Relaxed structures from a DFT study of these cases:
- tricarbonyl(trimethylenemethane)ruthenium adsorbed on a full inhibitor layer of 1,2,4-triazole (bound by triazole + NH2* → C2H2N3* + NH3; 3.4 per nm²) on amorphous Si3N4 with 4.3 NH2 and 4.3 NH per nm²
- the reaction Ru(tmm)(CO)3 → Ru(tmm)(CO)2* + CO (Ru(tmm)(CO)3 = tricarbonyl(trimethylenemethane)ruthenium) at a full inhibitor layer of 1,2,4-triazole (bound by triazole + NH2* → C2H2N3* + NH3; 3.4 per nm²) on amorphous Si3N4 with 4.3 NH2 and 4.3 NH per nm²
- the reaction [C2H2N3]* + Ru(tmm)(CO)3 → [C2H2N3]Ru(tmm)(CO)2* + CO (Ru(tmm)(CO)3 = tricarbonyl(trimethylenemethane)ruthenium) at a full inhibitor layer of 1,2,4-triazole (bound by triazole + NH2* → C2H2N3* + NH3; 3.4 per nm²) on amorphous Si3N4 with 4.3 NH2 and 4.3 NH per nm²
- the reaction N-H* + Ru(tmm)(CO)3 → N-Ru(CO)3(tmm·H)* (Ru(tmm)(CO)3 = tricarbonyl(trimethylenemethane)ruthenium) at a full inhibitor layer of 1,2,4-triazole (bound by triazole + NH2* → C2H2N3* + NH3; 3.4 per nm²) on amorphous Si3N4 with 4.3 NH2 and 4.3 NH per nm²
- tricarbonyl(trimethylenemethane)ruthenium adsorbed on a full inhibitor layer of 1,2,4-triazole (bound by triazole + NH2* → C2H2N3* + NH3; 3.4 per nm²), less one molecule per cell, on amorphous Si3N4 with 4.3 NH2 and 4.3 NH per nm²
- the reaction [C2H2N3]* + Ru(tmm)(CO)3 → [C2H2N3]Ru(tmm)(CO)2* + CO (Ru(tmm)(CO)3 = tricarbonyl(trimethylenemethane)ruthenium) at a full inhibitor layer of 1,2,4-triazole (bound by triazole + NH2* → C2H2N3* + NH3; 3.4 per nm²), less one molecule per cell, on amorphous Si3N4 with 4.3 NH2 and 4.3 NH per nm²
- the reaction N-H* + Ru(tmm)(CO)3 → N-Ru(CO)3(tmm·H)* (Ru(tmm)(CO)3 = tricarbonyl(trimethylenemethane)ruthenium) at a full inhibitor layer of 1,2,4-triazole (bound by triazole + NH2* → C2H2N3* + NH3; 3.4 per nm²), less one molecule per cell, on amorphous Si3N4 with 4.3 NH2 and 4.3 NH per nm²
- the reaction Ru(tmm)(CO)3 → Ru(tmm)(CO)2* + CO (Ru(tmm)(CO)3 = tricarbonyl(trimethylenemethane)ruthenium) at a full inhibitor layer of 1,2,4-triazole (bound by triazole + NH2* → C2H2N3* + NH3; 3.4 per nm²), less one molecule per cell, on amorphous Si3N4 with 4.3 NH2 and 4.3 NH per nm²

They can include metastable forms and reference structures, such as a clean host or a free molecule. Learned potentials proposed many of the starting structures, and made any amorphous part.

A slab (C13H34N52O3RuSi31), relaxed in r2SCAN+rVV10 with the first 39 atoms held:
134
Lattice="10.7284 0 0 0.5929 10.8538 0 0 0 27.5" pbc="T T F"
H 2.188 4.547 6
H 5.754 2.33 6.18
H 10.494 4.261 6.169
H 3.997 7.335 6.398
H 6.981 8.052 6.417
H 3.483 2.948 6.589
H 6.258 10.457 6.727
H 5.228 4.859 6.786
Si 1.007 4.577 6.898
H 1.956 8.568 7.009
H 10.335 1.802 7.178
N 3.734 6.919 7.282
Si 5.192 1.868 7.478
N 3.711 2.662 7.536
N 8.811 6.255 7.483
H 2.967 10.382 7.474
N 5.474 0.144 7.553
H 8.732 0.884 7.605
H 11.187 8.916 7.608
N 0.959 6.191 7.706
Si 7.428 7.49 7.714
N 8.138 0.096 7.828
Si 4.791 5.75 7.882
Si 2.231 7.385 7.867
N 10.335 8.554 8.019
N 1.193 3.546 8.275
Si 10.277 6.88 8.401
N 3.258 10.443 8.433
Si 10.619 2.415 8.501
N 6.178 6.616 8.522
Si 6.697 0.455 8.707
N 6.376 2.136 8.839
Si 2.889 3.427 8.774
Si 9.291 9.658 8.783
Si 8.696 4.95 8.914
N 7.897 8.588 8.904
N 9.094 3.269 8.985
N 3.942 4.813 9.137
N 2.371 7.853 9.543
Si 2.269 0.8 9.615
N 0.548 1.14 9.557
Si 3.489 9.263 9.634
Si 7.498 3.021 9.845
N 9.795 5.961 9.786
N 7.272 4.735 9.891
N 3.075 2.277 10.013
N 4.983 8.628 10.024
Si 6.642 8.918 10.041
Si 6.425 6.196 10.214
N 7.103 10.533 10.343
N 9.65 10.53 10.312
Si 3.925 5.109 10.816
N 3.443 10.569 10.798
Si 10.538 0.26 10.894
Si 1.955 7.09 11.109
N 7.057 7.578 11.076
N 2.309 5.356 11.293
N 5.016 6.29 11.255
Si 10.017 5.759 11.447
N 7.782 2.434 11.458
Si 8.428 10.356 11.512
Si 3.662 2.462 11.637
N 4.65 3.805 11.603
Si 4.693 7.95 11.64
N 0.979 9.677 11.607
N 11.095 7.064 11.741
N 10.508 4.124 11.834
N 3.032 7.998 12.15
N 4.739 1.278 12.247
N 10.506 1.358 12.262
Si 9.424 2.758 12.307
Si 1.424 4.265 12.336
N 8.958 8.872 12.345
Si 4.38 10.709 12.256
H 5.103 4.115 12.449
Si 10.637 8.586 12.427
N 8.679 6.001 12.501
Si 7.948 7.518 12.496
Si 6.458 1.733 12.568
N 2.225 2.745 12.604
N 5.282 9.283 12.598
N 7.391 0.368 12.922
Si 2.138 9.362 12.873
Si 1.29 1.404 13.206
N 2.94 10.847 13.292
H 8.872 5.555 13.394
H 5.592 9.209 13.563
H 7.829 10.623 13.732
N 9.003 3.158 13.908
N 1.368 5.125 13.911
N 0.84 8.82 13.875
N 6.263 2.788 13.956
H 6.997 3.496 13.98
H 5.337 3.176 14.091
N 7.12 7.535 14.076
H 3.385 5.724 14.288
H 9.662 3.773 14.387
H 6.543 5.505 14.441
H 8.7 2.422 14.536
N 10.94 5.26 14.629
C 2.364 5.671 14.636
H 0.92 8.174 14.648
C 6.603 6.518 14.81
N 7.075 8.669 14.848
N 0.839 1.723 14.875
H 10.152 0.186 15.338
H 3.763 1.267 15.445
N 1.471 2.681 15.626
C 10.739 1.021 15.689
C 0.601 5.866 15.734
C 3.403 8.738 15.691
H 3.927 3.704 15.824
N 1.925 6.151 15.784
N 6.224 6.922 16.002
C 6.538 8.243 15.977
Ru 6.382 2.212 16.212
C 7.473 0.689 16.329
C 4.412 1.126 16.303
H 10.633 6.104 16.525
O 8.657 10.581 16.567
H 4.473 0.117 16.687
C 4.594 3.516 16.661
C 7.724 3.458 16.657
C 0.956 2.496 16.825
H 6.385 8.907 16.813
O 3.27 9.026 16.771
N 10.78 1.486 16.918
O 8.519 4.218 17.004
C 4.579 2.206 17.222
H 4.812 4.369 17.293
H 1.249 3.112 17.662
C 5.595 1.977 18.216
H 5.706 0.979 18.625
H 5.852 2.785 18.89

A slab (C12H34N52O2RuSi31), relaxed in r2SCAN+rVV10 with the first 39 atoms held:
132
Lattice="10.7284 0 0 0.5929 10.8538 0 0 0 27.5" pbc="T T F"
H 2.188 4.547 6
H 5.754 2.33 6.18
H 10.494 4.261 6.169
H 3.997 7.335 6.398
H 6.981 8.052 6.417
H 3.483 2.948 6.589
H 6.258 10.457 6.727
H 5.228 4.859 6.786
Si 1.007 4.577 6.898
H 1.956 8.568 7.009
H 10.335 1.802 7.178
N 3.734 6.919 7.282
Si 5.192 1.868 7.478
N 3.711 2.662 7.536
N 8.811 6.255 7.483
H 2.967 10.382 7.474
N 5.474 0.144 7.553
H 8.732 0.884 7.605
H 11.187 8.916 7.608
N 0.959 6.191 7.706
Si 7.428 7.49 7.714
N 8.138 0.096 7.828
Si 4.791 5.75 7.882
Si 2.231 7.385 7.867
N 10.335 8.554 8.019
N 1.193 3.546 8.275
Si 10.277 6.88 8.401
N 3.258 10.443 8.433
Si 10.619 2.415 8.501
N 6.178 6.616 8.522
Si 6.697 0.455 8.707
N 6.376 2.136 8.839
Si 2.889 3.427 8.774
Si 9.291 9.658 8.783
Si 8.696 4.95 8.914
N 7.897 8.588 8.904
N 9.094 3.269 8.985
N 3.942 4.813 9.137
N 2.371 7.853 9.543
Si 2.267 0.799 9.616
N 0.546 1.14 9.557
Si 3.49 9.261 9.632
Si 7.498 3.022 9.846
N 9.796 5.961 9.786
N 7.272 4.736 9.891
N 3.072 2.277 10.015
N 4.983 8.625 10.017
Si 6.641 8.919 10.04
Si 6.426 6.196 10.213
N 7.102 10.532 10.343
N 9.646 10.53 10.312
Si 3.925 5.109 10.817
N 3.441 10.566 10.798
Si 10.533 0.263 10.893
Si 1.956 7.089 11.11
N 7.058 7.579 11.077
N 2.31 5.356 11.295
N 5.017 6.291 11.253
Si 10.021 5.758 11.446
N 7.781 2.438 11.46
Si 8.426 10.352 11.512
Si 3.66 2.463 11.638
N 4.649 3.807 11.606
Si 4.698 7.951 11.636
N 0.972 9.675 11.597
N 11.097 7.065 11.743
N 10.511 4.125 11.838
N 3.035 8.003 12.148
N 4.739 1.279 12.243
N 10.505 1.358 12.263
Si 9.424 2.76 12.312
Si 1.427 4.268 12.344
Si 4.382 10.71 12.255
Si 10.638 8.584 12.434
N 8.957 8.871 12.357
H 5.098 4.117 12.455
N 8.683 5.998 12.499
Si 7.949 7.512 12.498
Si 6.455 1.734 12.568
N 2.226 2.745 12.609
N 5.28 9.286 12.592
N 7.388 0.367 12.918
Si 2.135 9.373 12.851
Si 1.29 1.404 13.211
N 2.941 10.846 13.291
H 8.89 5.562 13.394
H 5.679 9.235 13.529
H 7.835 10.635 13.736
N 9.004 3.156 13.916
N 1.374 5.133 13.914
N 0.855 8.829 13.87
N 6.263 2.769 13.968
H 7.014 3.46 14.012
H 5.347 3.176 14.107
N 7.102 7.492 14.068
H 3.397 5.705 14.303
H 9.663 3.773 14.394
H 6.677 5.424 14.413
H 8.719 2.411 14.542
N 10.942 5.29 14.622
C 2.371 5.678 14.64
H 0.946 8.209 14.663
C 6.629 6.437 14.78
N 6.924 8.617 14.831
N 0.832 1.719 14.877
H 10.165 0.16 15.332
H 3.726 1.249 15.353
N 1.435 2.695 15.629
C 10.733 1.008 15.685
C 0.604 5.91 15.721
N 1.931 6.183 15.777
H 3.925 3.651 15.853
N 6.154 6.811 15.947
C 6.359 8.152 15.931
C 4.354 1.043 16.212
Ru 6.35 2.098 16.197
C 7.448 0.578 16.265
H 4.373 0.011 16.539
H 10.633 6.168 16.503
O 8.652 10.474 16.472
C 7.688 3.326 16.697
C 4.579 3.408 16.687
C 0.908 2.508 16.822
H 6.102 8.802 16.752
N 10.748 1.483 16.911
O 8.472 4.085 17.069
C 4.532 2.072 17.185
H 4.807 4.225 17.359
H 1.179 3.135 17.658
C 5.535 1.779 18.177
H 5.627 0.761 18.537
H 5.795 2.549 18.893

A slab (C13H34N52O3RuSi31), relaxed in r2SCAN+rVV10 with the first 39 atoms held:
134
Lattice="10.7284 0 0 0.5929 10.8538 0 0 0 27.5" pbc="T T F"
H 2.188 4.547 6
H 5.754 2.33 6.18
H 10.494 4.261 6.169
H 3.997 7.335 6.398
H 6.981 8.052 6.417
H 3.483 2.948 6.589
H 6.258 10.457 6.727
H 5.228 4.859 6.786
Si 1.007 4.577 6.898
H 1.956 8.568 7.009
H 10.335 1.802 7.178
N 3.734 6.919 7.282
Si 5.192 1.868 7.478
N 3.711 2.662 7.536
N 8.811 6.255 7.483
H 2.967 10.382 7.474
N 5.474 0.144 7.553
H 8.732 0.884 7.605
H 11.187 8.916 7.608
N 0.959 6.191 7.706
Si 7.428 7.49 7.714
N 8.138 0.096 7.828
Si 4.791 5.75 7.882
Si 2.231 7.385 7.867
N 10.335 8.554 8.019
N 1.193 3.546 8.275
Si 10.277 6.88 8.401
N 3.258 10.443 8.433
Si 10.619 2.415 8.501
N 6.178 6.616 8.522
Si 6.697 0.455 8.707
N 6.376 2.136 8.839
Si 2.889 3.427 8.774
Si 9.291 9.658 8.783
Si 8.696 4.95 8.914
N 7.897 8.588 8.904
N 9.094 3.269 8.985
N 3.942 4.813 9.137
N 2.371 7.853 9.543
Si 2.268 0.801 9.618
N 0.544 1.141 9.558
Si 3.487 9.261 9.63
N 9.79 5.971 9.782
Si 7.493 3.018 9.862
N 7.272 4.734 9.891
N 3.07 2.278 10.023
N 4.979 8.625 10.011
Si 6.637 8.92 10.028
Si 6.428 6.194 10.211
N 7.086 10.532 10.33
N 9.632 10.541 10.313
Si 3.939 5.092 10.829
N 3.442 10.565 10.799
Si 10.52 0.272 10.888
Si 1.96 7.08 11.096
N 7.049 7.586 11.073
N 5.022 6.286 11.249
N 2.315 5.354 11.279
Si 10.027 5.77 11.436
N 7.788 2.452 11.484
Si 8.4 10.371 11.502
Si 4.702 7.944 11.623
N 0.969 9.683 11.576
Si 3.649 2.453 11.66
N 4.621 3.804 11.664
N 11.101 7.075 11.731
N 10.529 4.141 11.793
N 3.037 7.995 12.134
Si 4.392 10.712 12.249
N 4.733 1.281 12.285
N 10.486 1.365 12.264
Si 9.429 2.789 12.262
Si 1.428 4.269 12.319
Si 10.634 8.595 12.418
N 8.952 8.879 12.354
N 8.691 6.009 12.485
Si 7.952 7.517 12.484
N 2.175 2.728 12.608
H 5.053 4.015 12.562
N 5.276 9.277 12.592
Si 6.456 1.791 12.709
Si 2.138 9.365 12.814
N 7.34 0.346 12.912
Si 1.261 1.37 13.215
H 8.792 5.472 13.342
N 2.939 10.83 13.285
H 5.632 9.207 13.541
H 7.785 10.564 13.688
N 0.862 8.836 13.848
N 9.095 3.268 13.858
H 7.114 3.459 13.948
N 1.426 5.179 13.885
N 7.058 7.46 14.039
N 6.333 2.814 14.067
H 6.382 5.425 14.104
H 3.448 5.835 14.126
H 9.856 3.766 14.319
H 3.681 2.142 14.505
H 8.788 2.531 14.474
C 2.445 5.797 14.521
N 0.297 5.371 14.63
C 6.416 6.397 14.579
H 0.957 8.188 14.616
H 4.142 3.81 14.836
N 6.912 8.52 14.898
N 0.904 1.466 14.971
C 3.712 2.911 15.265
N 0.444 2.58 15.614
H 2.698 3.141 15.601
N 2.05 6.357 15.649
C 0.724 6.06 15.668
N 5.864 6.701 15.738
H 2.154 10.408 15.68
O 9.303 10.848 15.691
H 4.449 0.415 15.813
C 7.953 0.845 15.755
C 1.18 0.531 15.921
C 6.195 8.008 15.885
Ru 6.731 2.256 16.225
C 4.489 2.46 16.441
C 7.914 3.768 16.372
H 10.784 6.368 16.458
C 4.821 1.088 16.579
O 8.553 4.677 16.635
H 5.904 8.601 16.739
C 0.468 2.236 16.886
H 4.92 4.483 16.994
N 0.913 0.977 17.13
C 5.061 3.442 17.267
H 4.932 0.643 17.56
H 0.169 2.925 17.662
C 7.138 1.805 17.997
H 5.244 3.257 18.318
O 7.414 1.512 19.067

A slab (C6H28N52Si31), relaxed in r2SCAN+rVV10 with the first 39 atoms held:
117
Lattice="10.7284 0 0 0.5929 10.8538 0 0 0 25" pbc="T T F"
H 2.188 4.547 6
H 5.754 2.33 6.18
H 10.494 4.261 6.169
H 3.997 7.335 6.398
H 6.981 8.052 6.418
H 3.483 2.948 6.589
H 6.258 10.457 6.727
H 5.228 4.859 6.786
Si 1.007 4.577 6.898
H 1.956 8.568 7.009
H 10.335 1.802 7.179
N 3.734 6.919 7.282
Si 5.192 1.868 7.478
N 3.711 2.662 7.536
N 8.811 6.255 7.483
H 2.967 10.382 7.474
N 5.474 0.144 7.553
H 8.732 0.884 7.606
H 11.187 8.916 7.608
N 0.959 6.191 7.706
Si 7.428 7.49 7.714
N 8.138 0.096 7.828
Si 4.791 5.75 7.882
Si 2.231 7.385 7.867
N 10.335 8.554 8.019
N 1.193 3.546 8.275
Si 10.277 6.88 8.401
N 3.258 10.443 8.433
Si 10.619 2.415 8.501
N 6.178 6.616 8.522
Si 6.697 0.455 8.707
N 6.376 2.136 8.839
Si 2.889 3.427 8.774
Si 9.291 9.658 8.783
Si 8.696 4.95 8.914
N 7.897 8.588 8.904
N 9.094 3.269 8.985
N 3.942 4.813 9.137
N 2.371 7.853 9.543
Si 2.261 0.797 9.613
N 0.54 1.139 9.562
Si 3.487 9.261 9.631
Si 7.5 3.023 9.844
N 9.8 5.958 9.788
N 7.272 4.736 9.889
N 3.069 2.267 10.003
N 4.982 8.632 10.021
Si 6.642 8.919 10.037
Si 6.426 6.195 10.213
N 7.1 10.532 10.342
N 9.642 10.53 10.316
Si 3.93 5.1 10.825
N 3.43 10.562 10.799
Si 10.528 0.263 10.898
Si 1.955 7.082 11.109
N 7.063 7.579 11.07
N 5.017 6.292 11.248
N 2.307 5.352 11.295
N 7.794 2.444 11.46
Si 10.023 5.756 11.45
Si 8.419 10.363 11.515
Si 3.663 2.455 11.623
N 4.638 3.798 11.6
Si 4.692 7.946 11.632
N 0.969 9.677 11.603
N 11.096 7.064 11.749
N 10.509 4.124 11.853
N 3.032 7.996 12.149
N 4.742 1.27 12.229
Si 4.385 10.707 12.245
N 10.499 1.352 12.278
Si 9.42 2.76 12.318
Si 1.433 4.252 12.34
Si 10.637 8.585 12.437
N 8.955 8.881 12.368
H 5.124 3.993 12.474
N 8.685 6.006 12.498
Si 7.95 7.52 12.491
Si 6.453 1.775 12.563
N 2.22 2.724 12.586
N 5.283 9.278 12.592
N 7.38 0.388 12.919
Si 2.137 9.368 12.851
Si 1.298 1.391 13.202
N 2.951 10.835 13.296
H 8.816 5.52 13.379
H 5.587 9.201 13.559
H 7.798 10.634 13.714
N 6.179 2.91 13.816
N 9.009 3.147 13.938
N 1.413 5.074 13.939
N 0.858 8.824 13.876
N 7.075 7.497 14.045
H 6.336 5.491 14.125
H 7.009 3.32 14.229
H 3.441 5.658 14.286
H 9.687 3.761 14.395
H 8.793 2.37 14.547
H 5.453 2.704 14.489
C 2.421 5.632 14.64
C 6.4 6.461 14.6
H 0.96 8.179 14.648
N 10.994 5.219 14.673
N 0.857 1.702 14.881
N 6.969 8.571 14.893
H 9.952 0.379 15.269
C 10.662 1.092 15.663
N 1.644 2.491 15.68
C 0.676 5.853 15.757
N 1.999 6.141 15.783
N 5.866 6.794 15.756
C 6.243 8.09 15.89
H 10.721 6.117 16.55
H 5.979 8.699 16.741
N 10.781 1.465 16.919
C 1.111 2.319 16.873
H 1.499 2.83 17.741

A slab (C13H34N52O3RuSi31), relaxed in r2SCAN+rVV10 with the first 39 atoms held:
134
Lattice="10.7284 0 0 0.5929 10.8538 0 0 0 27.5" pbc="T T F"
H 2.188 4.547 6
H 5.754 2.33 6.18
H 10.494 4.261 6.169
H 3.997 7.335 6.398
H 6.981 8.052 6.417
H 3.483 2.948 6.589
H 6.258 10.457 6.727
H 5.228 4.859 6.786
Si 1.007 4.577 6.898
H 1.956 8.568 7.009
H 10.335 1.802 7.178
N 3.734 6.919 7.282
Si 5.192 1.868 7.478
N 3.711 2.662 7.536
N 8.811 6.255 7.483
H 2.967 10.382 7.474
N 5.474 0.144 7.553
H 8.732 0.884 7.605
H 11.187 8.916 7.608
N 0.959 6.191 7.706
Si 7.428 7.49 7.714
N 8.138 0.096 7.828
Si 4.791 5.75 7.882
Si 2.231 7.385 7.867
N 10.335 8.554 8.019
N 1.193 3.546 8.275
Si 10.277 6.88 8.401
N 3.258 10.443 8.433
Si 10.619 2.415 8.501
N 6.178 6.616 8.522
Si 6.697 0.455 8.707
N 6.376 2.136 8.839
Si 2.889 3.427 8.774
Si 9.291 9.658 8.783
Si 8.696 4.95 8.914
N 7.897 8.588 8.904
N 9.094 3.269 8.985
N 3.942 4.813 9.137
N 2.371 7.853 9.543
Si 2.268 0.797 9.614
N 0.549 1.144 9.56
Si 3.489 9.262 9.632
Si 7.499 3.023 9.845
N 9.795 5.964 9.788
N 7.273 4.737 9.892
N 3.075 2.267 10.002
N 4.984 8.636 10.031
Si 6.645 8.92 10.041
Si 6.423 6.195 10.218
N 7.102 10.534 10.338
N 9.648 10.553 10.301
Si 3.93 5.094 10.824
N 3.438 10.562 10.799
Si 10.535 0.265 10.889
Si 1.956 7.077 11.107
N 7.046 7.584 11.09
N 5.01 6.289 11.249
N 2.3 5.342 11.285
Si 10.006 5.763 11.45
N 7.789 2.442 11.459
Si 8.428 10.381 11.503
Si 3.669 2.448 11.621
N 4.634 3.797 11.605
Si 4.694 7.944 11.637
N 0.98 9.675 11.589
N 10.485 4.121 11.84
N 11.1 7.054 11.755
N 4.743 1.263 12.232
N 3.03 7.985 12.156
N 10.498 1.35 12.273
Si 9.405 2.749 12.317
Si 1.412 4.228 12.292
N 8.973 8.887 12.301
Si 4.391 10.698 12.252
Si 10.641 8.588 12.413
H 5.143 3.984 12.469
N 8.671 6.02 12.501
Si 7.955 7.547 12.5
Si 6.454 1.767 12.571
N 2.214 2.72 12.575
N 5.285 9.263 12.621
Si 2.14 9.365 12.848
N 7.39 0.386 12.917
Si 1.296 1.385 13.193
N 2.948 10.834 13.29
H 8.825 5.537 13.379
H 5.399 9.132 13.623
H 7.806 10.607 13.7
N 6.167 2.919 13.806
N 9.001 3.136 13.935
N 1.373 5.019 13.921
N 0.848 8.831 13.865
H 6.989 3.347 14.214
N 7.295 7.666 14.162
H 9.671 3.741 14.403
H 3.444 5.301 14.354
H 5.455 2.713 14.494
H 8.721 2.386 14.555
N 10.958 5.256 14.629
H 0.93 8.196 14.647
C 2.415 5.388 14.666
H 6.942 5.64 14.769
N 0.853 1.695 14.876
N 7.444 8.838 14.873
C 7.091 6.67 15.063
H 10.014 0.296 15.252
O 4.349 8.813 15.538
C 10.693 1.035 15.654
N 1.598 2.521 15.678
C 0.656 5.756 15.768
N 2.006 5.865 15.834
C 7.313 8.449 16.125
C 3.969 7.968 16.236
N 7.097 7.121 16.298
C 7.516 1.443 16.552
H 10.719 6.049 16.565
O 5.357 4.492 16.807
N 10.795 1.404 16.914
C 1.078 2.313 16.872
H 7.363 9.15 16.944
C 4.593 5.329 17.03
O 7.02 0.927 17.42
Ru 3.288 6.647 17.364
H 1.445 2.838 17.742
H 0.754 7.672 18.254
C 1.791 7.939 18.429
H 2.011 8.999 18.406
H 1.282 5.376 18.968
C 2.305 5.689 19.147
C 2.582 7.086 19.26
C 3.979 7.417 19.296
H 4.262 8.463 19.286
H 2.93 4.988 19.686
H 4.657 6.755 19.82

A slab (C12H34N52O2RuSi31), relaxed in r2SCAN+rVV10 with the first 39 atoms held:
132
Lattice="10.7284 0 0 0.5929 10.8538 0 0 0 27.5" pbc="T T F"
H 2.188 4.547 6
H 5.754 2.33 6.18
H 10.494 4.261 6.169
H 3.997 7.335 6.398
H 6.981 8.052 6.417
H 3.483 2.948 6.589
H 6.258 10.457 6.727
H 5.228 4.859 6.786
Si 1.007 4.577 6.898
H 1.956 8.568 7.009
H 10.335 1.802 7.178
N 3.734 6.919 7.282
Si 5.192 1.868 7.478
N 3.711 2.662 7.536
N 8.811 6.255 7.483
H 2.967 10.382 7.474
N 5.474 0.144 7.553
H 8.732 0.884 7.605
H 11.187 8.916 7.608
N 0.959 6.191 7.706
Si 7.428 7.49 7.714
N 8.138 0.096 7.828
Si 4.791 5.75 7.882
Si 2.231 7.385 7.867
N 10.335 8.554 8.019
N 1.193 3.546 8.275
Si 10.277 6.88 8.401
N 3.258 10.443 8.433
Si 10.619 2.415 8.501
N 6.178 6.616 8.522
Si 6.697 0.455 8.707
N 6.376 2.136 8.839
Si 2.889 3.427 8.774
Si 9.291 9.658 8.783
Si 8.696 4.95 8.914
N 7.897 8.588 8.904
N 9.094 3.269 8.985
N 3.942 4.813 9.137
N 2.371 7.853 9.543
Si 2.269 0.797 9.614
N 0.55 1.145 9.561
Si 3.489 9.262 9.632
Si 7.498 3.023 9.845
N 9.795 5.964 9.788
N 7.273 4.737 9.892
N 3.077 2.267 10.001
N 4.984 8.636 10.029
Si 6.645 8.919 10.042
Si 6.423 6.195 10.219
N 7.102 10.533 10.337
N 9.649 10.553 10.301
Si 3.93 5.094 10.825
N 3.438 10.562 10.799
Si 10.536 0.264 10.889
Si 1.956 7.078 11.108
N 7.046 7.583 11.089
N 5.009 6.29 11.248
N 2.3 5.343 11.286
N 7.789 2.443 11.46
Si 10.005 5.763 11.45
Si 8.428 10.38 11.502
Si 3.67 2.45 11.621
N 4.637 3.797 11.606
Si 4.694 7.945 11.637
N 0.981 9.674 11.587
N 10.482 4.12 11.839
N 11.1 7.054 11.755
N 4.743 1.264 12.231
N 3.03 7.986 12.156
N 10.5 1.349 12.274
Si 9.406 2.746 12.314
Si 1.41 4.23 12.291
N 8.973 8.885 12.299
Si 4.39 10.7 12.252
Si 10.641 8.589 12.413
H 5.139 3.987 12.473
N 8.672 6.019 12.504
Si 7.954 7.546 12.501
Si 6.454 1.765 12.574
N 2.213 2.723 12.571
N 5.285 9.265 12.618
Si 2.14 9.367 12.848
N 7.391 0.384 12.915
Si 1.298 1.388 13.195
N 2.947 10.837 13.289
H 8.835 5.547 13.387
H 5.412 9.138 13.619
H 7.799 10.601 13.694
N 6.169 2.905 13.819
N 9.001 3.112 13.939
N 1.359 5.03 13.915
N 0.847 8.834 13.865
H 6.991 3.334 14.227
N 7.288 7.669 14.156
H 3.42 5.392 14.339
H 9.668 3.722 14.408
H 8.779 2.325 14.534
H 5.452 2.699 14.502
N 10.939 5.226 14.629
C 2.39 5.439 14.655
H 0.929 8.208 14.653
H 6.944 5.649 14.791
N 0.88 1.715 14.881
N 7.409 8.853 14.851
C 7.076 6.685 15.07
H 10.063 0.309 15.334
O 4.313 8.87 15.526
N 1.655 2.547 15.649
C 10.751 1.059 15.7
C 0.624 5.745 15.765
N 1.969 5.903 15.824
C 7.256 8.484 16.106
C 3.919 8.028 16.221
N 7.053 7.157 16.297
H 10.681 6.015 16.565
O 5.316 4.57 16.826
C 1.183 2.347 16.864
H 7.276 9.2 16.914
N 0.174 1.438 16.952
C 4.545 5.402 17.04
Ru 3.23 6.717 17.354
H 1.58 2.88 17.715
H 0.678 7.732 18.213
C 1.713 8.007 18.392
H 1.924 9.07 18.364
H 1.218 5.444 18.956
C 2.238 5.767 19.135
C 2.501 7.167 19.239
C 3.896 7.509 19.282
H 4.17 8.557 19.267
H 2.863 5.078 19.69
H 4.574 6.857 19.82
